Relaxed structures from a DFT study of an O vacancy near the interface of orthorhombic Hf0.5Zr0.5O2(100) on amorphous SiO2

They can include metastable forms and reference structures, such as a clean host or a free molecule. Learned potentials proposed many of the starting structures, and made any amorphous part.

A periodic cell (Hf50O347Si74Zr50), relaxed in HSE06:
521
Lattice="11.3553 11.343 0 -11.2586 11.343 0 0 0 25.8547" pbc="T T T"
O -1.613 7.979 0.024
O -1.564 19.322 0.023
O -0.1 10.248 0.058
O -0.052 21.591 0.06
O 2.887 5.996 0.162
O -6.347 7.644 0.243
O 4.96 7.645 0.242
O -4.512 12.405 0.182
O 6.796 12.405 0.185
O 2.936 17.339 0.164
O 0.353 6.779 0.323
O -4.034 8.844 0.262
O 7.273 8.845 0.261
O -1.942 13.227 0.285
O 9.365 13.229 0.289
O 0.401 18.122 0.323
O -8.851 10.919 0.382
O 2.456 10.92 0.381
O -6.352 15.478 0.41
O 4.953 15.477 0.415
Zr -2.188 4.122 0.962
Hf 1.1 4.973 0.963
Zr -8.845 13.172 0.964
Zr 2.463 13.173 0.962
Zr -2.14 15.464 0.959
Hf 1.148 16.314 0.961
Hf -7.744 9.291 1.067
Hf 3.563 9.293 1.065
Zr -0.01 8.588 1.211
Zr 0.039 19.93 1.212
Zr 4.651 5.838 1.306
Zr -4.471 10.687 1.289
Zr 6.837 10.687 1.291
Zr 4.699 17.181 1.309
Hf -3.077 7.394 1.409
Hf -0.795 11.942 1.443
Hf 10.511 11.943 1.445
Hf -5.343 14.125 1.368
Hf 5.964 14.125 1.374
Hf -3.028 18.738 1.408
O -2.515 10.747 1.757
O 8.793 10.748 1.758
O -7.015 12.961 1.791
O 4.291 12.96 1.792
O -0.345 15.053 1.849
O -0.393 3.711 1.852
O -4.714 6.204 1.88
O 1.863 8.459 1.893
O -4.666 17.549 1.877
O 1.911 19.801 1.895
O 2.017 3.404 2.449
O -5.987 10.09 2.412
O 5.319 10.091 2.412
O -3.57 14.67 2.434
O 2.065 14.748 2.45
O 7.738 14.67 2.44
O 0.931 1.09 2.465
O 0.98 12.433 2.462
O -2.418 5.611 2.595
O -1.401 7.93 2.569
O -2.369 16.954 2.593
O -1.353 19.273 2.569
O 3.2 5.587 2.657
O -7.152 7.918 2.669
O 4.157 7.918 2.667
O -0.277 10.23 2.697
O 3.251 16.929 2.663
O -0.229 21.573 2.699
O -4.782 12.365 2.752
O 6.523 12.367 2.756
O 0.706 6.155 2.939
O 0.755 17.498 2.938
O -3.819 8.696 2.963
O 7.488 8.698 2.961
O -8.291 10.749 3.035
O 3.016 10.749 3.034
O -5.966 15.397 3.002
O 5.342 15.393 3.008
O -1.513 1.631 3.109
O -1.464 12.974 3.105
Zr 0.256 2.85 3.623
Zr 2.424 7.329 3.622
Zr -6.665 11.854 3.621
Zr 4.64 11.856 3.623
Zr 0.307 14.192 3.621
Zr 2.471 18.669 3.625
Zr -4.247 5.119 3.661
Zr -2.039 9.695 3.729
Zr 9.268 9.697 3.731
Zr -4.198 16.463 3.656
Hf 3.43 4.082 4.021
Hf -0.999 6.301 4.024
Hf -5.654 8.593 3.969
Hf 5.653 8.596 3.967
Hf -10.048 10.883 3.99
Hf 1.26 10.884 3.988
Hf -3.306 13.158 4.024
Hf 8 13.159 4.029
Hf 3.478 15.424 4.027
Hf -0.95 17.645 4.024
O -0.955 4.249 4.529
O -5.467 6.541 4.481
O 5.841 6.542 4.479
O 1.264 8.8 4.51
O -3.192 11.109 4.539
O 8.113 11.11 4.536
O -7.74 13.341 4.47
O 3.565 13.34 4.473
O -0.905 15.592 4.526
O 1.311 20.142 4.511
O 0.518 1.286 5.031
O -6.234 10.347 5.031
O 5.074 10.35 5.031
O 0.565 12.628 5.028
O 2.762 5.821 5.121
O -1.727 8.097 5.06
O -3.954 14.906 5.054
O 7.354 14.908 5.064
O 2.807 17.162 5.125
O -1.68 19.441 5.06
O 1.688 3.554 5.235
O -2.826 5.829 5.227
O 1.734 14.895 5.24
O -2.779 17.172 5.224
O -7.349 8.082 5.272
O 3.958 8.085 5.269
O -0.584 10.378 5.275
O -5.056 12.64 5.343
O -0.534 21.723 5.278
O 6.254 12.642 5.351
O 0.198 6.54 5.717
O -4.328 8.831 5.667
O 6.979 8.832 5.666
O -8.821 11.099 5.715
O 2.486 11.1 5.715
O -6.562 15.617 5.71
O 4.745 15.616 5.714
O 0.243 17.882 5.718
O -2.075 13.378 5.751
O 9.232 13.379 5.756
Zr -2.194 4.088 6.305
Zr 4.581 6.352 6.285
Zr 0.083 8.633 6.273
Zr -4.447 10.892 6.29
Zr 6.862 10.893 6.292
Zr -8.947 13.147 6.286
Zr 2.357 13.148 6.295
Zr -2.143 15.431 6.298
Zr 4.625 17.69 6.289
Zr 0.129 19.976 6.275
Hf -3.18 7.434 6.595
Hf -7.653 9.684 6.615
Hf 3.657 9.688 6.614
Hf -0.89 11.978 6.606
Hf 10.418 11.982 6.614
Hf -3.133 18.777 6.594
Hf 1.371 5.141 6.66
Hf -5.401 14.231 6.657
Hf 5.909 14.231 6.67
Hf 1.411 16.479 6.669
O -4.878 6.256 7.116
O 1.927 8.584 7.14
O -4.828 17.597 7.117
O 1.974 19.923 7.138
O -0.357 4 7.176
O -2.63 10.857 7.194
O 8.681 10.858 7.184
O -7.124 13.107 7.192
O 4.183 13.109 7.197
O -0.318 15.344 7.183
O 0.83 1.146 7.595
O -1.41 7.971 7.644
O 0.869 12.483 7.589
O -1.363 19.312 7.643
O 3.153 5.674 7.69
O -5.899 10.245 7.653
O 5.411 10.25 7.653
O -3.636 14.796 7.703
O 7.677 14.793 7.721
O 3.193 17.016 7.694
O -2.529 5.704 7.845
O -0.272 10.226 7.825
O -2.482 17.044 7.843
O -0.222 21.572 7.83
O 1.993 3.409 7.941
O -7.034 7.995 7.874
O 4.275 7.997 7.869
O 2.03 14.748 7.949
O -4.738 12.507 7.977
O 6.571 12.521 7.99
O 0.767 6.288 8.338
O -3.779 8.594 8.32
O 7.526 8.593 8.318
O 0.806 17.633 8.342
O -1.528 1.779 8.421
O -8.232 10.84 8.37
O 3.078 10.843 8.366
O -1.493 13.124 8.408
O -6.004 15.314 8.42
O 5.295 15.327 8.42
Zr -4.363 5.236 8.914
Zr 2.509 7.443 8.882
Zr -2.072 9.75 8.888
Zr 9.227 9.753 8.887
Zr -4.308 16.577 8.914
Zr 2.551 18.789 8.882
Zr 0.184 2.898 8.951
Zr -6.517 11.997 8.96
Zr 4.797 11.998 8.965
Zr 0.199 14.226 8.971
Hf -10.081 10.836 9.148
Hf 1.231 10.826 9.14
Hf -1.087 6.434 9.181
Hf -1.051 17.781 9.183
Hf -5.594 8.727 9.288
Hf 5.711 8.722 9.288
Hf -3.33 13.3 9.326
Hf 3.436 4.048 9.351
Hf 7.987 13.288 9.355
Hf 3.469 15.391 9.35
O -5.587 6.639 9.688
O 5.711 6.629 9.681
O 1.223 8.78 9.656
O 1.27 20.129 9.657
O -0.979 4.375 9.83
O -0.95 15.713 9.841
O 8.316 11.299 9.978
O -2.929 11.353 10.009
O -7.715 13.327 9.997
O 3.598 13.33 10.002
O 0.647 1.232 10.101
O 0.707 12.561 10.091
O -1.69 8.173 10.227
O -6.121 10.492 10.243
O 5.176 10.486 10.244
O -1.647 19.518 10.231
O 2.746 5.837 10.252
O 2.787 17.188 10.255
O -2.882 5.993 10.399
O -0.58 10.395 10.356
O -3.885 15.037 10.399
O 7.361 15.07 10.409
O -2.855 17.343 10.39
O -0.534 21.738 10.365
O -7.402 8.223 10.549
O 3.901 8.216 10.546
O 1.617 3.558 10.629
O -5.061 12.821 10.622
O 6.255 12.817 10.636
O 1.661 14.899 10.635
O -4.238 9.02 10.926
O 7.034 8.982 10.936
O 0.02 6.578 11.01
O -6.556 15.67 11.036
O 4.723 15.676 11.046
O 0.064 17.915 11.009
O -2.138 2.236 11.142
O -9.029 10.865 11.116
O 2.281 10.858 11.113
Zr 4.468 6.422 11.442
Zr 0.134 8.695 11.447
Zr 4.511 17.769 11.445
Zr 0.18 20.027 11.446
Zr -2.259 4.301 11.494
Zr -9.08 12.91 11.514
Zr 2.227 12.904 11.512
Zr -2.187 15.646 11.5
Hf -1.298 11.805 11.612
Zr -4.562 11.015 11.686
Zr 6.744 10.986 11.685
Hf 10.033 11.774 11.665
Hf 1.234 5.283 11.848
Hf -3.065 7.588 11.824
Hf 1.287 16.625 11.85
Hf -3.021 18.921 11.83
O -4.914 6.427 12.145
Hf -5.327 14.409 12.115
Hf 5.955 14.411 12.109
O 6.391 6.408 12.153
O 1.821 8.271 12.292
Hf -7.953 9.522 12.315
Hf 3.358 9.523 12.313
O 1.87 19.606 12.287
O -0.441 4.011 12.518
O -0.389 15.35 12.512
O 0.273 1.504 12.598
O 8.456 11.153 12.597
O -2.849 11.253 12.6
O 0.311 12.847 12.569
O 3.007 5.841 12.821
O 3.058 17.182 12.829
O -1.418 8.224 12.876
O -0.364 10.376 12.921
O -1.364 19.551 12.879
O -0.296 21.696 12.943
O -2.522 5.838 12.985
O -7.808 12.348 12.977
O 3.511 12.347 12.969
O -2.477 17.177 12.992
O -6.138 10.423 13.075
O 5.171 10.417 13.081
O -5.194 12.638 13.137
O 6.126 12.636 13.136
O -6.686 7.774 13.175
O 4.622 7.767 13.175
O -3.8 15.185 13.236
O 7.497 15.193 13.223
O 1.893 3.296 13.272
O 1.935 14.625 13.274
Si 0.281 2.887 13.411
Si 0.322 14.216 13.401
O -4.014 8.338 13.51
O 7.293 8.319 13.52
Si -5.192 7.287 13.559
Si 6.113 7.271 13.565
O -6.727 14.781 13.557
O 4.572 14.776 13.566
O 0.805 5.868 13.767
Si -6.482 11.871 13.784
Si 4.836 11.871 13.782
O 0.853 17.208 13.768
Si -0.977 9.328 14.008
Si -0.924 20.644 14.019
Si -3.492 5.194 14.138
Si -3.442 16.532 14.147
O -8.592 9.873 14.181
O 2.719 9.883 14.179
Si 2.279 6.147 14.313
Si 2.326 17.482 14.32
Si 3.169 3.531 14.376
Si 3.207 14.863 14.381
O -4.81 6.072 14.603
O -4.767 17.402 14.612
O 0.305 8.773 14.8
O 0.356 20.089 14.815
O -0.272 2.683 14.864
O -0.228 14.014 14.854
O -2.107 9.624 15.128
O 9.205 9.611 15.134
O 2.904 4.914 15.16
O 2.521 7.465 15.188
Si 1.873 8.956 15.175
O 2.94 16.244 15.167
O 2.577 18.798 15.195
Si 1.924 20.287 15.181
O -6.507 12.028 15.41
O 4.806 12.026 15.408
O -2.621 5.01 15.481
O -8.391 13.723 15.477
O 2.912 13.709 15.48
O -2.57 16.355 15.49
O -10.9 11.648 15.992
O 0.4 11.643 15.987
Si -0.249 1.777 16.199
Si -0.205 13.117 16.194
O -1.796 7.369 16.446
Si -7.159 13.188 16.369
Si 4.149 13.181 16.369
O -6.195 14.497 16.54
O 5.107 14.495 16.539
O -1.74 18.71 16.464
Si -2.096 8.958 16.621
O -1.756 12.933 16.601
O 9.555 12.931 16.603
Si -2.042 20.299 16.631
Si -1.908 5.785 16.724
O 1.781 9.562 16.695
Si -1.856 17.125 16.735
O 1.834 20.904 16.697
O -0.515 5.026 17.055
O -0.463 16.367 17.061
Si 0.544 10.5 17.15
Si 0.599 21.845 17.153
O 0.536 2.65 17.308
O 0.584 13.99 17.3
O -3.767 14.412 17.345
O 7.538 14.411 17.337
O -3.518 9.156 17.425
O 7.794 9.158 17.433
O -0.857 9.688 17.388
O -0.803 21.036 17.392
Si -5.226 14.924 17.761
Si 6.079 14.922 17.757
O 3.719 12.744 17.875
O -7.592 12.751 17.874
Si -2.558 13.512 17.871
Si 8.748 13.514 17.869
Si -0.23 3.825 18.117
O -2.691 5.581 18.105
Si -0.178 15.161 18.118
O -2.638 16.918 18.116
O -5.172 16.5 18.155
O 6.132 16.497 18.15
O -10.448 11.329 18.513
O 0.847 11.332 18.509
O -1.574 3.106 18.704
O -3.155 12.277 18.703
O 8.148 12.283 18.705
O -1.521 14.442 18.707
Si -4.229 8.918 18.893
Si 7.08 8.918 18.898
Si -3.984 5.811 19.004
Si -3.933 17.155 19.011
O -5.714 14.093 19.055
O 5.596 14.091 19.053
O -5.841 9.064 19.189
O 5.468 9.062 19.192
O 0.656 4.336 19.338
O -4.005 7.382 19.291
O 7.307 7.383 19.296
Si -7.02 13.193 19.345
Si 4.291 13.19 19.345
O 0.71 15.671 19.339
O 1.288 6.892 19.695
O 1.334 18.231 19.694
O -3.511 9.951 19.906
O 7.795 9.955 19.911
Si 0.321 10.935 19.985
Si -2.802 11.393 20.001
Si 8.506 11.396 20
Si 0.371 22.276 19.985
O 0.576 9.362 20.058
O -1.232 11.218 20.133
O 10.076 11.22 20.12
O -6.57 11.877 20.138
O 4.742 11.875 20.14
O 0.621 20.702 20.062
O -3.854 5.063 20.422
Si 1.162 5.43 20.378
O -8.214 8.707 20.42
O 3.095 8.709 20.425
O -7.974 14.001 20.392
O 3.337 13.999 20.391
O -3.807 16.407 20.428
Si 1.212 16.769 20.377
Si 1.558 8.225 20.576
Si -6.61 8.792 20.614
Si 4.699 8.792 20.617
Si 1.605 19.564 20.574
O 2.628 5.085 20.924
O 2.679 16.427 20.923
O -10.263 11.754 21.155
O 1.05 11.756 21.151
O -6.187 15.689 21.24
O 5.123 15.688 21.237
O -3.274 12.209 21.285
O 8.043 12.211 21.29
Si 3.558 3.894 21.439
O -6.099 7.45 21.365
O 5.21 7.449 21.366
Si 3.609 15.236 21.438
O 0.189 5.523 21.673
O -6.245 9.941 21.699
O 5.065 9.94 21.702
Si -6.578 11.508 21.718
Si 4.734 11.508 21.72
Si -4.679 15.952 21.706
Si 6.631 15.954 21.702
O 0.24 16.861 21.674
O 1.063 7.942 22.096
O 1.115 19.281 22.095
O -4.031 14.592 22.261
O 7.28 14.595 22.259
O -7.997 11.762 22.386
O 3.314 11.762 22.386
Si -4.021 12.998 22.439
Si 7.29 13.001 22.44
O -5.516 12.401 22.543
O 5.796 12.402 22.542
Si -9.57 11.977 22.58
Si 1.741 11.978 22.577
O -4.797 5.766 22.837
Si 0.459 6.624 22.838
O -4.751 17.107 22.842
Si 0.51 17.963 22.838
Si -5.828 7.017 22.904
Si 5.479 7.017 22.905
O 3.34 3.654 23.032
O 3.393 14.996 23.03
O 1.377 2.107 23.172
O 1.428 13.451 23.17
O 4.106 6.675 23.665
O -0.896 6.764 23.699
O -10.072 10.901 23.693
O 1.236 10.902 23.69
O 4.155 18.016 23.666
O -0.845 18.107 23.698
O -5.123 8.212 23.764
O 6.185 8.212 23.764
O -3.18 12.739 23.8
O 8.128 12.744 23.803
O 1.628 6.223 23.86
O 1.678 17.564 23.861
Si 2.488 2.835 24.145
Si 2.539 14.179 24.143
Si 2.843 6.939 24.674
Si 2.892 18.281 24.675
O -7.962 13.073 24.981
O 3.346 13.074 24.98
O 2.685 8.466 25.174
O 2.734 19.808 25.175
Si -1.105 6.44 25.289
Si -5.416 8.671 25.266
Si 5.892 8.673 25.266
Si -10.161 11.086 25.279
Si 1.147 11.087 25.276
Si -3.325 13.244 25.3
Si 7.982 13.246 25.304
Si -1.056 17.783 25.287
O 1.861 3.57 25.504
O -0.618 4.798 25.547
O 1.911 14.914 25.502
O -0.569 16.141 25.544
O -6.085 10.095 25.65
O 5.222 10.096 25.65
O -3.81 14.745 25.659
O 7.496 14.746 25.665
O 0.592 1.207 25.798
O -2.654 5.894 25.838
O 0.641 12.55 25.796
O -2.605 17.237 25.836
